Relaxed structures from a DFT study of these cases:
- MoCl5 adsorbed on a full inhibitor layer of (3-aminopropyl)triethoxysilane (bound by APTES + H* → SiC7H18NO2* + C2H6O; 1.4 per nm²) on amorphous SiO2 with 4.1 OH per nm²
- the reaction [C7H17NO2Si]H* + MoCl5 → [C7H17NO2Si]MoCl4* + HCl at a full inhibitor layer of (3-aminopropyl)triethoxysilane (bound by APTES + H* → SiC7H18NO2* + C2H6O; 1.4 per nm²) on amorphous SiO2 with 4.1 OH per nm²
- the reaction O-H* + MoCl5 → O-MoCl4* + HCl at a full inhibitor layer of (3-aminopropyl)triethoxysilane (bound by APTES + H* → SiC7H18NO2* + C2H6O; 1.4 per nm²) on amorphous SiO2 with 4.1 OH per nm²
- MoCl5 adsorbed on a full inhibitor layer of (3-aminopropyl)triethoxysilane (bound by APTES + H* → SiC7H18NO2* + C2H6O; 1.4 per nm²), less one molecule per cell, on amorphous SiO2 with 4.1 OH per nm²
- the reaction O-H* + MoCl5 → O-MoCl4* + HCl at a full inhibitor layer of (3-aminopropyl)triethoxysilane (bound by APTES + H* → SiC7H18NO2* + C2H6O; 1.4 per nm²), less one molecule per cell, on amorphous SiO2 with 4.1 OH per nm²
- the reaction [C7H17NO2Si]H* + MoCl5 → [C7H17NO2Si]MoCl4* + HCl at a full inhibitor layer of (3-aminopropyl)triethoxysilane (bound by APTES + H* → SiC7H18NO2* + C2H6O; 1.4 per nm²), less one molecule per cell, on amorphous SiO2 with 4.1 OH per nm²

They can include metastable forms and reference structures, such as a clean host or a free molecule. Learned potentials proposed many of the starting structures, and made any amorphous part.

A slab (C7Cl4H28MoNO62Si30, net moment 1 μB), relaxed in r2SCAN+rVV10 with the first 34 atoms held:
133
Lattice="12.0481 0 0 -0.1842 12.0409 0 0 0 27.5" pbc="T T F"
H 6.495 8.504 6
H 1.397 2.37 6.221
H 5.891 4.253 6.189
H 11.44 11.547 6.235
O 0.269 11.591 6.618
O 0.771 2.226 6.933
O 8.161 3.645 7.092
H 10.633 4.226 7.212
Si 6.606 3.958 7.436
Si 6.571 8.685 7.449
Si 0.771 0.764 7.654
O 7.192 10.182 7.743
H 2.94 4.14 7.884
Si 9.444 3.98 8.027
O 5.941 2.668 8.148
O 7.549 7.546 8.092
O 5.076 8.57 8.086
O 2.237 0.405 8.21
O 6.488 5.182 8.481
O 9.145 0.083 8.704
O 11.695 0.874 8.784
O 9.067 5.368 8.81
O 3.884 10.753 8.875
O 9.703 2.679 8.951
Si 7.654 6.183 8.968
Si 7.948 10.878 9
Si 3.326 0.06 9.347
Si 10.2 1.178 9.301
Si 4.285 9.267 9.312
O 8.806 9.659 9.647
O 2.968 8.441 9.835
O 6.863 11.426 10.101
O 5.329 9.28 10.562
O 2.308 11.819 10.685
Si 3.022 4.303 9.33
O 3.043 5.898 9.46
O 4.471 1.162 9.659
Si 5.366 2.511 9.666
O 4.382 3.739 9.993
O 1.803 3.628 10.163
O 7.307 6.453 10.519
Si 2.861 7.023 10.573
O 6.535 2.616 10.794
O 10.342 1.094 10.902
Si 9.183 9.471 11.217
O 1.409 6.784 11.259
O 11.718 3.277 11.538
O 10.667 10.009 11.472
O 4.127 7.039 11.597
Si 1.281 3.328 11.667
O 9 7.961 11.74
Si 7.096 11.496 11.707
O 9.038 3.177 11.777
Si 10.446 2.358 11.92
Si 4.972 8.406 11.928
O 7.962 0.863 12.049
Si 7.603 2.437 12.004
Si 7.662 7.065 11.964
Si 1.996 0.299 12.128
O 8.152 10.347 12.107
O 1.954 1.94 12.217
O 0.304 11.837 12.322
O 6.406 7.951 12.522
O 1.645 4.588 12.666
Si 1.137 6.145 12.725
O 5.845 11.343 12.718
Si 11.414 10.616 12.768
O 3.982 9.276 12.86
O 7.986 5.916 13.04
O 11.65 6.21 13.273
O 0.261 9.377 13.296
O 2.724 11.629 13.262
O 10.737 1.831 13.409
O 7.084 2.782 13.496
O 1.905 7.189 13.72
O 10.342 11.241 13.825
Si 3.36 10.296 13.956
H 4.492 5.218 14.075
Si 1.141 8.506 14.34
H 7.883 10.212 14.31
Si 5.938 11.322 14.375
Si 10.288 0.69 14.473
Si 8.421 5.86 14.601
H 2.636 2.915 14.678
O 8.753 1.037 14.826
Si 11.225 6.603 14.81
O 6.193 0.789 14.928
Si 7.366 1.89 14.856
O 9.645 6.919 14.856
O 2.271 9.513 14.881
O 7.129 10.367 14.887
O 4.535 10.764 14.935
O 9.016 4.379 14.962
H 5.2 3.954 15.067
C 4.631 4.888 15.11
H 9.932 4.361 15.288
H 2.516 5.316 15.397
O 0.047 7.867 15.367
O 7.175 6.203 15.533
C 2.825 3.199 15.716
O 11.575 5.258 15.673
O 11.241 0.735 15.771
C 3.282 4.657 15.812
H 0.753 2.941 15.882
H 3.603 2.546 16.118
Si 5.636 6.093 16.099
O 4.878 7.528 16.062
O 7.215 2.791 16.182
H 7.856 3.515 16.191
H 10.992 1.317 16.505
N 1.585 2.98 16.47
H 11.666 5.309 16.632
H 4.725 9.406 16.831
H 3.356 4.898 16.876
C 4.744 8.385 17.208
H 2.608 8.148 17.313
O 5.713 5.644 17.659
Cl 10.931 3.051 17.843
H 5.617 8.277 17.859
H 7.709 5.177 17.951
C 3.476 8.063 17.968
Mo 1.252 2.963 18.308
H 6.552 3.892 18.334
C 6.726 4.969 18.396
H 3.515 7.05 18.373
H 3.345 8.761 18.798
Cl 3.466 2.945 18.866
Cl 1.021 5.128 19.003
Cl 0.922 0.863 19.065
C 6.69 5.437 19.832
H 6.882 6.508 19.899
H 5.71 5.234 20.268
H 7.446 4.911 20.419
